Relaxed crystal structures

ZrFeNi4 (F-43m), relaxed in r2SCAN:
{"group": "F-43m", "cell": {"a": 6.703}, "sites": [["Zr", "4a", 0, 0, 0], ["Ni", "16e", 0.6239, 0.6239, 0.6239], ["Fe", "4c", 0.25, 0.25, 0.25]]}

MgZrFe4 (F-43m), relaxed in r2SCAN:
{"group": "F-43m", "cell": {"a": 7.026}, "sites": [["Zr", "4a", 0, 0, 0], ["Fe", "16e", 0.6259, 0.6259, 0.6259], ["Mg", "4c", 0.25, 0.25, 0.25]]}

ZrFe5 (F-43m), relaxed in r2SCAN:
{"group": "F-43m", "cell": {"a": 6.877}, "sites": [["Zr", "4a", 0, 0, 0], ["Fe", "16e", 0.6244, 0.6244, 0.6244], ["Fe", "4c", 0.25, 0.25, 0.25]]}

ZrFe4Co (F-43m), relaxed in r2SCAN:
{"group": "F-43m", "cell": {"a": 6.85}, "sites": [["Zr", "4a", 0, 0, 0], ["Fe", "16e", 0.6243, 0.6243, 0.6243], ["Co", "4c", 0.25, 0.25, 0.25]]}

ZrMnFe4 (F-43m), relaxed in r2SCAN:
{"group": "F-43m", "cell": {"a": 6.917}, "sites": [["Zr", "4a", 0, 0, 0], ["Fe", "16e", 0.6245, 0.6245, 0.6245], ["Mn", "4c", 0.25, 0.25, 0.25]]}

ZrFeCo4 (F-43m), relaxed in r2SCAN:
{"group": "F-43m", "cell": {"a": 6.737}, "sites": [["Zr", "4a", 0, 0, 0], ["Co", "16e", 0.6247, 0.6247, 0.6247], ["Fe", "4c", 0.25, 0.25, 0.25]]}

ZrFe4Ru (F-43m), relaxed in r2SCAN:
{"group": "F-43m", "cell": {"a": 6.922}, "sites": [["Zr", "4a", 0, 0, 0], ["Fe", "16e", 0.6247, 0.6247, 0.6247], ["Ru", "4c", 0.25, 0.25, 0.25]]}

ZrFe5 (P6/mmm), relaxed in r2SCAN:
{"group": "P6/mmm", "cell": {"a": 4.916, "c": 3.98}, "sites": [["Zr", "1a", 0, 0, 0], ["Fe", "2c", "1/3", "2/3", 0], ["Fe", "3g", 0.5, 0, 0.5]]}

ZrFe5 (P63mc), relaxed in r2SCAN:
{"group": "P6_3mc", "cell": {"a": 4.873, "c": 7.954}, "sites": [["Zr", "2b", "1/3", "2/3", 0.0625], ["Fe", "2b", "1/3", "2/3", 0.4392], ["Fe", "2a", 0, 0, -0.0039], ["Fe", "6c", 0.8314, 0.1686, 0.2483]]}
